Relaxed point defects in Ca10As2S7 (C2/m)

Each is one defect in a periodic cell, named by the atoms that it adds and removes. Nearby atoms may have rearranged, and its site needn't be the most stable one. Unless it was free, the lattice is the bulk crystal's, which may come from another functional.

One S vacancy (As12Ca60S41), relaxed in r2SCAN:
113
Lattice="-6.7426 6.1163 0.0518 -6.7426 -6.1163 0.0518 -3.9552 0 34.0416" pbc="T T T"
Ca -6.742 -2.039 0.056
Ca -6.742 2.039 0.056
As -4.964 -4.078 1.103
As -4.973 0 1.083
As -4.964 4.078 1.103
Ca -3.012 -2.031 1.614
Ca -3.012 2.031 1.614
Ca -9.74 0 1.67
Ca -6.469 -4.075 3.483
Ca -6.416 0 3.514
Ca -6.469 4.075 3.483
As -8.432 -2.031 3.826
As -1.716 0 3.785
As -8.432 2.031 3.826
Ca -3.288 -2.056 5.174
Ca -10.02 0 5.235
Ca -3.288 2.056 5.174
S -11.91 -2.029 6.009
S -11.91 2.029 6.009
Ca -7.034 -2.053 6.735
Ca -7.034 2.053 6.735
Ca -13.779 0 6.79
S -8.826 -4.076 7.705
S -8.805 0 7.701
S -8.826 4.076 7.705
Ca -3.93 0 8.506
Ca -10.673 -2.035 8.564
Ca -10.673 2.035 8.564
S -5.752 -2.035 9.333
S -5.752 2.035 9.333
S -12.498 0 9.399
Ca -7.568 -4.077 10.231
Ca -7.565 0 10.229
Ca -7.568 4.077 10.231
S -2.666 0 11.04
S -9.404 -2.038 11.1
S -9.404 2.038 11.1
Ca -4.493 -2.039 11.907
Ca -4.493 2.039 11.907
Ca -11.235 0 11.962
S -6.319 -4.077 12.779
S -6.318 0 12.779
S -6.319 4.077 12.779
Ca -8.15 -2.038 13.649
Ca -8.15 2.038 13.649
Ca -14.893 0 13.699
S -9.978 -4.078 14.514
S -9.978 0 14.516
S -9.978 4.078 14.514
Ca -5.063 0 15.332
Ca -11.806 -2.039 15.384
Ca -11.806 2.039 15.384
S -6.893 -2.039 16.2
S -6.893 2.039 16.2
S -13.636 0 16.25
Ca -8.722 -4.078 17.069
Ca -8.722 0 17.069
Ca -8.722 4.078 17.069
S -10.55 -2.039 17.936
S -3.808 0 17.884
S -10.55 2.039 17.936
Ca -5.637 -2.039 18.753
Ca -12.38 0 18.805
Ca -5.637 2.039 18.753
S -7.465 -4.078 19.62
S -7.465 0 19.621
S -7.465 4.078 19.62
Ca -2.551 0 20.437
Ca -9.294 -2.039 20.489
Ca -9.294 2.039 20.489
S -11.124 -4.078 21.356
S -11.124 0 21.355
S -11.124 4.078 21.356
Ca -12.951 -2.039 22.23
Ca -6.208 0 22.178
Ca -12.951 2.039 22.23
S -8.038 -2.039 23.037
S -8.038 2.039 23.037
S -14.78 0 23.089
Ca -9.875 -4.078 23.908
Ca -9.875 0 23.908
Ca -9.875 4.078 23.908
S -4.946 0 24.743
S -11.689 -2.039 24.794
S -11.689 2.039 24.794
Ca -6.771 -2.039 25.577
Ca -13.513 0 25.63
Ca -6.771 2.039 25.577
S -8.622 -4.078 26.435
S -8.622 0 26.433
S -8.622 4.078 26.435
Ca -10.415 -2.039 27.402
Ca -3.674 0 27.35
Ca -10.415 2.039 27.402
S -5.532 -2.039 28.141
S -5.532 2.039 28.141
S -12.275 0 28.194
Ca -7.42 0 28.909
Ca -14.164 -2.038 28.964
Ca -14.164 2.038 28.964
As -8.996 -2.039 30.325
As -8.996 2.039 30.325
As -15.741 0 30.385
Ca -10.97 -4.076 30.667
Ca -10.969 0 30.67
Ca -10.97 4.076 30.667
Ca -14.427 -2.042 32.54
Ca -7.684 0 32.481
Ca -14.427 2.042 32.54
As -12.473 0 33.049
As -12.467 -4.079 33.052
As -12.467 4.079 33.052
Ca -17.424 0 34.133
